Relaxed structures from a DFT study of an O vacancy holding one H in amorphous InGaZnO4 of low density (4.75 g/cm³)

They can include metastable forms and reference structures, such as a clean host or a free molecule. Learned potentials proposed many of the starting structures, and made any amorphous part.

A periodic cell (Ga24HIn24O95Zn24, charge +1), relaxed in r2SCAN:
168
Lattice="13.9776 0 0 0 13.9776 0 0 0 13.9776" pbc="T T T"
Zn 3.924 0.373 0.045
O 2.196 1.288 0.093
H 6.965 11.367 0.082
In 0.484 4.484 0.244
O 13.304 10.271 0.214
O 13.28 0.335 0.349
O 12.775 3.062 0.278
O 10.676 12.659 0.395
O 2.321 5.755 0.491
O 10.731 5.335 0.639
O 10.177 9.581 0.745
Ga 10.64 7.703 0.809
Ga 8.891 5.479 0.867
O 8.778 7.316 0.864
O 7.437 11.491 0.924
In 11.633 10.953 1.204
In 5.195 7.422 1.326
Zn 10.924 3.589 1.446
O 6.3 9.155 1.457
Ga 12.902 1.694 1.596
O 3.334 8.311 1.625
In 8.351 9.249 1.554
In 0.783 12.06 1.58
Ga 1.987 7.027 1.744
O 4.592 0.791 1.813
O 0.258 7.668 1.812
O 4.211 11.342 1.791
O 5.714 3.797 1.879
Zn 1.896 1.315 2.141
Ga 5.918 10.86 2.094
O 0.226 4.747 2.259
O 1.343 10.222 2.321
O 12.854 12.397 2.273
O 2.82 3.024 2.399
O 2.023 13.424 2.399
O 11.305 7.298 2.484
Ga 3.109 9.969 2.483
Ga 4.604 2.494 2.56
O 8.622 4.847 2.597
O 11.557 2.35 2.735
Zn 3.849 13.154 2.732
O 0.197 1.834 2.836
In 13.051 6.293 3.099
O 5.499 6.468 3.127
O 12.026 10.003 3.129
Zn 6.759 4.746 3.205
Ga 1.745 4.213 3.287
O 2.306 6.116 3.331
Zn 0.015 9.283 3.433
O 8.977 9.585 3.491
O 6.309 10.934 3.86
Ga 12.589 11.64 3.917
Ga 3.959 6.038 4.149
In 10.877 8.567 4.137
O 5.329 2.273 4.227
In 9.937 5.059 4.224
O 3.653 9.815 4.204
O 12.034 4.931 4.37
In 13.014 2.673 4.46
O 13.258 7.788 4.618
O 4.369 13.066 4.558
Ga 7.74 10.163 4.705
O 0.038 10.921 4.733
O 11.167 12.466 4.664
O 0.823 3.759 4.799
O 3.529 4.396 4.83
Zn 5.454 0.545 4.887
O 9.835 6.95 5.006
O 6.577 5.164 5.137
Zn 6.236 7.128 5.119
In 4.682 11.209 5.336
Zn 5.143 3.655 5.534
O 9.066 3.687 5.49
O 4.366 7.062 5.583
Zn 3.287 8.568 5.624
Zn 11.747 13.931 5.581
O 7.217 8.666 5.687
O 8.27 11.609 5.721
O 13.238 0.989 5.779
Zn 10.168 11.404 5.86
O 10.408 9.473 6.049
O 6.879 0.509 6.116
Zn 2.037 4.4 6.088
O 11.865 3.153 6.323
Zn 12.381 4.988 6.392
O 1.621 8.759 6.525
Zn 0.337 10.511 6.48
Zn 10.013 2.487 6.605
In 13.925 7.54 6.642
In 8.95 7.957 6.598
Ga 7.345 12.81 6.732
In 7.643 4.444 6.819
O 0.362 5.524 6.928
O 4.024 9.886 7.007
O 5.798 11.898 7.018
O 10.599 0.665 7.069
O 5.824 3.365 7.322
O 13.107 9.222 7.529
O 8.464 6.143 7.597
In 12.561 1.689 7.74
O 10.59 11.785 7.706
O 2.689 4.245 7.877
O 1.398 11.184 7.904
In 6.917 1.491 7.966
O 11.713 5.836 8.006
O 8.522 2.879 8.149
Ga 2.501 9.634 8.078
In 11.177 9.793 8.172
Ga 9.913 13.384 8.309
O 8.067 13.57 8.276
Zn 4.83 11.152 8.358
Zn 4.119 3.107 8.525
Ga 0.989 4.561 8.499
O 9.901 8.17 8.507
Ga 10.019 6.312 8.629
O 0.112 2.917 8.661
O 13.392 0.142 8.943
O 5.197 1.432 9.056
O 11.261 2.752 9.152
O 1.539 8.703 9.349
Zn 13.973 9.882 9.393
Ga 2.083 12.032 9.432
O 2.625 13.759 9.369
O 3.495 10.822 9.554
In 1.02 1.262 9.664
Ga 9.564 3.293 9.664
In 12.207 4.522 9.734
O 0.122 5.445 9.84
O 12.23 10.554 9.79
O 2.878 2.382 10.036
O 9.961 5.085 9.971
O 10.551 13.51 9.988
In 12.479 12.622 10.097
Ga 3.946 0.795 10.198
O 0.64 11.653 10.469
Zn 1.997 8.149 11.078
O 8.956 2.437 11.154
Zn 9.672 0.561 11.34
Zn 0.926 5.579 11.55
O 2.69 6.493 11.591
O 0.969 1.082 11.693
O 11.904 4.209 11.804
O 4.182 0.808 12.015
O 11.419 0.999 12.228
In 2.683 2.477 12.234
O 12.638 12.417 12.168
O 0.857 9.059 12.287
In 0.253 11.051 12.437
O 1.262 3.906 12.45
O 8.327 13.712 12.481
Ga 11.607 2.716 12.801
O 4.112 3.948 12.757
Ga 8.512 2.989 12.888
Zn 11.808 5.752 12.937
Ga 3.472 5.673 13.019
In 6.362 0.264 13.068
O 13.781 6.148 13.107
O 6.841 2.303 13.195
Ga 0.886 0.23 13.264
O 11.63 7.653 13.284
Ga 11.875 13.585 13.316
O 7.923 4.691 13.512
O 1.35 12.448 13.56
O 5.155 6.201 13.708
In 5.891 4.101 13.811
In 13.623 8.192 13.75
O 10.039 2.724 13.852
Zn 8.883 12.728 13.94

A periodic cell (Ga24HIn24O95Zn24, charge +1), relaxed in HSE06:
168
Lattice="13.9776 0 0 0 13.9776 0 0 0 13.9776" pbc="T T T"
Zn 3.952 0.354 0.039
O 2.218 1.262 0.088
H 6.894 11.473 0.097
In 0.472 4.516 0.23
O 13.252 10.227 0.164
O 12.773 3.076 0.267
O 13.291 0.353 0.355
O 10.697 12.635 0.389
O 2.308 5.785 0.463
O 10.732 5.326 0.652
O 10.152 9.59 0.748
Ga 10.636 7.719 0.797
Ga 8.901 5.477 0.874
O 8.784 7.312 0.862
O 7.393 11.513 0.928
In 11.642 10.931 1.195
In 5.175 7.423 1.318
O 6.287 9.149 1.429
Zn 10.914 3.567 1.454
In 8.326 9.235 1.521
Ga 12.928 1.724 1.587
In 0.803 12.094 1.624
Ga 1.976 7.026 1.741
O 3.332 8.309 1.675
O 4.574 0.794 1.827
O 0.251 7.656 1.776
O 4.199 11.337 1.804
O 5.734 3.781 1.857
Zn 1.93 1.324 2.132
Ga 5.903 10.846 2.09
O 0.216 4.777 2.238
O 1.325 10.23 2.302
O 12.861 12.365 2.263
O 2.839 3.042 2.411
O 11.311 7.333 2.47
Ga 3.087 9.979 2.5
O 2.022 13.437 2.462
Ga 4.617 2.499 2.559
O 8.644 4.843 2.605
O 11.59 2.34 2.743
O 0.23 1.881 2.812
Zn 3.853 13.157 2.761
In 13.037 6.309 3.096
O 5.499 6.449 3.098
O 11.998 10.007 3.133
Zn 6.769 4.742 3.19
Ga 1.719 4.21 3.262
O 2.318 6.092 3.306
Zn 0.003 9.293 3.436
O 8.922 9.585 3.458
O 6.26 10.881 3.861
Ga 12.572 11.639 3.914
Ga 3.964 6.029 4.124
In 10.8 8.591 4.09
O 5.352 2.29 4.219
In 9.925 5.073 4.249
O 3.574 9.888 4.239
O 12.006 4.971 4.369
In 13.047 2.635 4.465
O 13.336 7.769 4.601
O 4.397 13.076 4.58
Ga 7.712 10.159 4.7
O 0.014 10.926 4.738
O 11.16 12.464 4.663
O 0.818 3.772 4.787
O 3.55 4.41 4.848
Zn 5.476 0.568 4.889
O 9.792 6.976 4.976
O 6.6 5.165 5.134
Zn 6.239 7.12 5.126
In 4.671 11.227 5.357
Zn 5.163 3.667 5.533
O 9.097 3.722 5.548
O 4.365 7.083 5.533
Zn 3.299 8.588 5.628
Zn 11.694 13.943 5.59
O 7.227 8.664 5.693
O 8.241 11.629 5.678
O 13.23 0.954 5.764
Zn 10.135 11.405 5.844
O 10.396 9.473 6.019
O 6.877 0.509 6.141
Zn 2.048 4.402 6.074
O 11.911 3.133 6.304
Zn 12.384 4.981 6.388
O 1.639 8.759 6.548
Zn 0.367 10.511 6.477
In 13.954 7.547 6.616
In 8.955 7.965 6.593
Zn 10.053 2.526 6.673
Ga 7.342 12.808 6.74
In 7.641 4.456 6.835
O 0.344 5.534 6.935
O 4.036 9.88 7.027
O 5.808 11.881 7.031
O 10.61 0.667 7.101
O 5.838 3.377 7.328
O 13.109 9.207 7.51
O 8.447 6.164 7.597
In 12.593 1.669 7.728
O 10.536 11.762 7.696
O 2.678 4.249 7.874
O 1.41 11.173 7.928
In 6.915 1.497 7.971
O 11.671 5.813 8.006
Ga 2.516 9.627 8.098
In 11.189 9.797 8.148
O 8.503 2.884 8.172
Ga 9.913 13.371 8.322
O 8.071 13.572 8.275
Zn 4.876 11.099 8.382
Zn 4.115 3.123 8.537
Ga 0.97 4.526 8.477
O 9.909 8.183 8.488
O 0.163 2.851 8.607
Ga 9.995 6.324 8.634
O 13.39 0.135 8.967
O 5.199 1.434 9.051
O 11.247 2.79 9.095
O 1.556 8.703 9.365
Zn 0.012 9.892 9.374
O 2.632 13.744 9.389
Ga 2.105 12.013 9.46
O 3.519 10.813 9.572
In 1.031 1.238 9.672
Ga 9.556 3.299 9.673
In 12.16 4.545 9.734
O 12.241 10.575 9.747
O 0.098 5.368 9.835
O 2.878 2.375 10.039
O 9.925 5.097 9.975
O 10.558 13.49 9.996
In 12.486 12.618 10.116
Ga 3.95 0.8 10.193
O 0.665 11.628 10.496
Zn 2.032 8.168 11.099
O 8.981 2.436 11.165
Zn 9.677 0.541 11.355
Zn 0.936 5.546 11.528
O 2.69 6.479 11.575
O 0.981 1.078 11.697
O 11.863 4.196 11.791
O 4.179 0.815 12.003
In 2.696 2.467 12.237
O 12.68 12.434 12.174
O 11.412 0.99 12.258
O 0.901 9.061 12.328
O 1.295 3.902 12.48
In 0.272 11.042 12.463
O 8.335 13.685 12.497
Ga 11.595 2.712 12.807
O 4.123 3.946 12.754
Ga 8.514 3 12.887
Zn 11.783 5.741 12.937
Ga 3.469 5.664 13.006
In 6.388 0.269 13.067
O 13.76 6.138 13.065
O 6.848 2.312 13.175
Ga 0.894 0.225 13.266
O 11.621 7.646 13.279
Ga 11.896 13.579 13.331
O 7.923 4.694 13.523
O 1.333 12.443 13.599
O 5.142 6.203 13.71
In 13.618 8.172 13.725
In 5.894 4.102 13.801
O 10.03 2.724 13.857
Zn 8.9 12.697 13.952

A periodic cell (Ga24HIn24O95Zn24, charge +1), relaxed in r2SCAN:
168
Lattice="13.9776 0 0 0 13.9776 0 0 0 13.9776" pbc="T T T"
O 1.713 1.491 0.142
Zn 3.026 13.86 0.132
In 0.529 4.393 0.227
O 13.354 10.388 0.225
Zn 8.58 12.604 0.156
O 12.742 3.043 0.287
O 10.485 12.545 0.3
O 12.993 0.332 0.382
O 2.345 5.708 0.512
O 10.753 5.387 0.643
Ga 8.911 5.562 0.847
O 10.297 9.556 0.801
O 8.833 7.383 0.914
Ga 10.705 7.696 0.875
In 11.642 11.009 1.22
O 7.604 11.419 1.246
In 5.211 7.458 1.284
O 5.001 0.741 1.49
Zn 10.85 3.656 1.501
O 6.348 9.104 1.504
In 8.408 9.389 1.516
Ga 12.8 1.712 1.646
O 3.343 8.325 1.626
In 0.772 12.101 1.567
Ga 2.03 7.01 1.732
O 4.308 11.34 1.729
O 5.777 3.808 1.81
O 0.309 7.678 1.828
Ga 6.038 10.862 2.041
O 2.333 13.473 1.965
Zn 1.779 1.378 2.154
O 0.308 4.649 2.268
O 1.387 10.285 2.253
O 12.876 12.431 2.328
Ga 4.742 2.411 2.398
O 2.926 2.908 2.413
Ga 3.157 10.01 2.435
O 11.38 7.243 2.542
O 8.698 4.832 2.557
Zn 4.146 13.189 2.566
O 11.525 2.448 2.792
O 0.076 1.579 2.921
Zn 6.814 4.766 3.138
In 13.15 6.247 3.13
O 5.504 6.434 3.056
O 12.077 9.996 3.134
Ga 1.878 4.177 3.297
O 2.341 6.09 3.317
Zn 0.077 9.276 3.398
O 9.008 9.546 3.519
O 6.249 10.844 3.884
Ga 12.617 11.612 3.958
O 5.379 2.218 4.098
Ga 4.001 6.038 4.126
In 10.887 8.571 4.131
In 10.011 5.064 4.2
O 3.526 9.903 4.201
O 12.114 4.909 4.419
O 4.4 13.12 4.427
In 13.041 2.646 4.527
O 13.379 7.761 4.616
Ga 7.725 10.126 4.681
O 0.121 10.916 4.7
Zn 5.564 0.522 4.839
O 0.926 3.632 4.773
O 3.555 4.389 4.814
O 11.211 12.413 4.754
O 9.921 6.928 5.047
O 6.629 5.17 5.053
Zn 6.28 7.119 5.071
In 4.652 11.257 5.282
Zn 5.21 3.612 5.407
O 9.134 3.684 5.459
O 4.405 7.099 5.526
Zn 3.313 8.598 5.594
O 7.248 8.63 5.691
Zn 11.746 13.88 5.702
O 8.242 11.532 5.772
O 13.226 0.963 5.853
Zn 10.139 11.389 5.926
O 7.034 0.492 5.986
Zn 2.078 4.314 6.106
O 10.453 9.465 6.078
O 11.876 3.135 6.384
Zn 12.344 4.982 6.438
Zn 0.328 10.402 6.436
O 1.654 8.689 6.546
Zn 10.021 2.458 6.606
In 8.983 7.955 6.598
In 13.956 7.481 6.654
Ga 7.331 12.793 6.711
In 7.691 4.457 6.751
O 0.375 5.449 6.931
O 4.003 9.929 6.973
O 5.69 12.043 6.969
O 10.582 0.64 7.167
O 5.929 3.374 7.172
O 13.097 9.162 7.531
O 8.466 6.143 7.588
In 6.922 1.518 7.82
In 12.549 1.673 7.811
O 10.548 11.791 7.789
O 2.687 4.168 7.925
O 1.296 11.085 7.916
O 8.561 2.853 8.127
O 11.695 5.825 8.051
Ga 2.503 9.594 8.084
In 11.178 9.775 8.196
Zn 4.779 11.223 8.317
O 7.992 13.574 8.272
Ga 9.828 13.378 8.406
Zn 4.029 2.971 8.507
Ga 0.957 4.49 8.5
O 9.894 8.158 8.534
O 5.066 1.371 8.647
O 0.221 2.793 8.628
Ga 9.988 6.3 8.652
O 13.305 0.111 9.017
O 2.544 13.7 9.112
O 11.28 2.735 9.241
O 1.515 8.675 9.361
Zn 13.972 9.907 9.362
Ga 2.026 11.993 9.374
O 3.45 10.795 9.501
In 1.075 1.157 9.637
Ga 9.547 3.239 9.674
In 12.138 4.545 9.804
O 0.088 5.363 9.844
O 12.216 10.557 9.818
Ga 4.101 0.448 9.928
O 9.915 5.049 9.981
In 12.343 12.629 10.133
O 3.1 2.057 10.212
O 10.318 13.451 10.159
O 0.63 11.656 10.481
H 4.974 13.319 10.552
Zn 1.984 8.183 11.1
O 8.85 2.442 11.174
Zn 9.341 0.516 11.511
Zn 0.908 5.558 11.54
O 0.928 1.084 11.647
O 2.647 6.502 11.567
O 11.866 4.21 11.864
O 12.718 12.607 12.194
O 11.138 1.011 12.296
In 2.734 2.352 12.318
O 1.376 3.909 12.426
O 0.93 9.131 12.362
In 0.282 11.129 12.441
O 4.107 0.596 12.723
O 4.114 3.93 12.75
Ga 11.505 2.72 12.855
Ga 8.473 3.117 12.879
O 7.889 13.84 12.893
Ga 3.399 5.63 12.972
Zn 11.875 5.768 12.994
O 13.836 6.132 13.144
Ga 0.487 0.378 13.211
O 6.771 2.511 13.163
O 11.709 7.678 13.341
Ga 11.632 13.563 13.309
In 6.026 0.665 13.485
O 7.93 4.837 13.464
O 5.08 6.283 13.629
O 1.315 12.658 13.552
In 5.877 4.302 13.774
In 13.679 8.231 13.778
O 9.947 2.821 13.906

A periodic cell (Ga24HIn24O95Zn24, charge +1), relaxed in HSE06:
168
Lattice="13.9776 0 0 0 13.9776 0 0 0 13.9776" pbc="T T T"
O 1.742 1.461 0.136
Zn 3.031 13.834 0.114
In 0.503 4.439 0.225
O 13.33 10.363 0.202
Zn 8.589 12.6 0.168
O 12.74 3.052 0.279
O 10.498 12.534 0.305
O 12.996 0.348 0.384
O 2.325 5.74 0.485
O 10.752 5.386 0.653
Ga 8.917 5.565 0.841
O 10.289 9.557 0.823
O 8.839 7.383 0.914
Ga 10.706 7.701 0.875
In 11.652 10.995 1.213
O 7.587 11.406 1.234
In 5.192 7.457 1.274
O 5.012 0.745 1.483
Zn 10.805 3.635 1.514
O 6.336 9.096 1.45
In 8.388 9.386 1.477
Ga 12.807 1.736 1.641
In 0.788 12.106 1.587
Ga 2.022 7.012 1.732
O 3.344 8.323 1.667
O 4.301 11.329 1.731
O 5.788 3.802 1.785
O 0.303 7.665 1.794
Ga 6.027 10.839 2.026
O 2.343 13.466 1.965
Zn 1.797 1.374 2.149
O 0.304 4.676 2.261
O 1.381 10.289 2.252
O 12.889 12.404 2.317
Ga 4.75 2.417 2.386
O 2.934 2.91 2.425
O 11.39 7.272 2.543
Ga 3.147 10.014 2.454
O 8.729 4.822 2.552
Zn 4.155 13.185 2.566
O 11.542 2.448 2.801
O 0.091 1.604 2.905
O 5.509 6.418 3.022
Zn 6.829 4.764 3.119
In 13.144 6.261 3.136
O 12.058 9.998 3.145
Ga 1.867 4.179 3.284
O 2.368 6.065 3.289
Zn 0.072 9.282 3.414
O 8.952 9.554 3.485
O 6.209 10.8 3.871
Ga 12.608 11.612 3.956
O 5.398 2.234 4.079
Ga 4.019 6.027 4.102
In 10.798 8.605 4.077
In 10.005 5.084 4.217
O 3.481 9.956 4.228
O 12.092 4.948 4.423
O 4.427 13.124 4.425
In 13.069 2.617 4.536
O 13.503 7.731 4.601
Ga 7.697 10.131 4.676
O 0.102 10.924 4.711
Zn 5.576 0.545 4.827
O 0.928 3.643 4.769
O 3.575 4.401 4.829
O 11.21 12.415 4.751
O 6.654 5.178 5.039
O 9.872 6.96 5.006
Zn 6.289 7.118 5.084
In 4.649 11.273 5.289
Zn 5.231 3.619 5.402
O 9.167 3.716 5.493
O 4.41 7.115 5.479
Zn 3.332 8.616 5.6
O 7.259 8.638 5.698
O 8.219 11.565 5.722
Zn 11.709 13.889 5.71
O 13.221 0.939 5.847
Zn 10.112 11.393 5.907
O 7.011 0.5 6.013
O 10.44 9.468 6.048
Zn 2.097 4.316 6.102
O 11.915 3.118 6.373
Zn 12.353 4.975 6.442
Zn 0.365 10.413 6.442
In 0.023 7.491 6.636
In 8.988 7.963 6.593
O 1.681 8.696 6.57
Zn 10.05 2.487 6.652
In 7.7 4.466 6.749
Ga 7.325 12.801 6.712
O 0.362 5.46 6.944
O 4.024 9.921 6.991
O 5.699 12.026 6.971
O 10.591 0.639 7.19
O 5.969 3.373 7.152
O 13.105 9.151 7.509
O 8.459 6.157 7.579
In 6.914 1.533 7.83
In 12.572 1.658 7.807
O 10.499 11.769 7.776
O 2.674 4.172 7.936
O 1.325 11.086 7.935
O 8.559 2.852 8.136
O 11.66 5.802 8.058
Ga 2.525 9.591 8.103
In 11.19 9.778 8.165
Zn 4.828 11.175 8.335
O 7.992 13.579 8.266
Ga 9.823 13.366 8.41
Ga 0.935 4.458 8.487
O 9.906 8.168 8.513
O 0.266 2.734 8.588
Zn 3.987 2.983 8.594
O 5.091 1.426 8.722
Ga 9.969 6.308 8.655
O 13.291 0.103 9.041
O 11.27 2.759 9.203
O 2.552 13.688 9.163
Zn 0.008 9.916 9.347
O 1.533 8.682 9.374
Ga 2.055 11.973 9.408
O 3.48 10.783 9.519
In 1.067 1.124 9.659
Ga 9.538 3.244 9.676
In 12.097 4.558 9.809
O 0.063 5.291 9.846
O 12.224 10.578 9.771
Ga 4.113 0.453 9.96
O 9.882 5.057 9.982
O 3.085 2.045 10.245
In 12.33 12.627 10.15
O 10.314 13.436 10.16
O 0.656 11.63 10.506
H 4.996 13.307 10.554
Zn 2.008 8.196 11.117
O 8.856 2.443 11.177
Zn 9.335 0.51 11.518
Zn 0.91 5.531 11.526
O 2.641 6.489 11.552
O 0.904 1.097 11.661
O 11.821 4.202 11.857
O 12.716 12.598 12.196
O 11.122 1.004 12.324
In 2.728 2.353 12.337
O 0.945 9.129 12.386
O 1.388 3.911 12.466
In 0.285 11.119 12.455
O 4.122 0.589 12.716
O 4.114 3.929 12.747
Ga 11.491 2.719 12.864
Ga 8.462 3.125 12.872
O 7.874 13.835 12.912
Ga 3.389 5.623 12.961
Zn 11.847 5.766 12.991
O 6.763 2.521 13.148
O 13.808 6.129 13.109
Ga 0.492 0.374 13.221
O 11.702 7.681 13.344
Ga 11.643 13.558 13.321
In 6.027 0.678 13.483
O 7.922 4.84 13.469
O 5.065 6.28 13.629
O 1.3 12.648 13.568
In 5.872 4.307 13.762
In 13.673 8.22 13.763
O 9.929 2.825 13.905
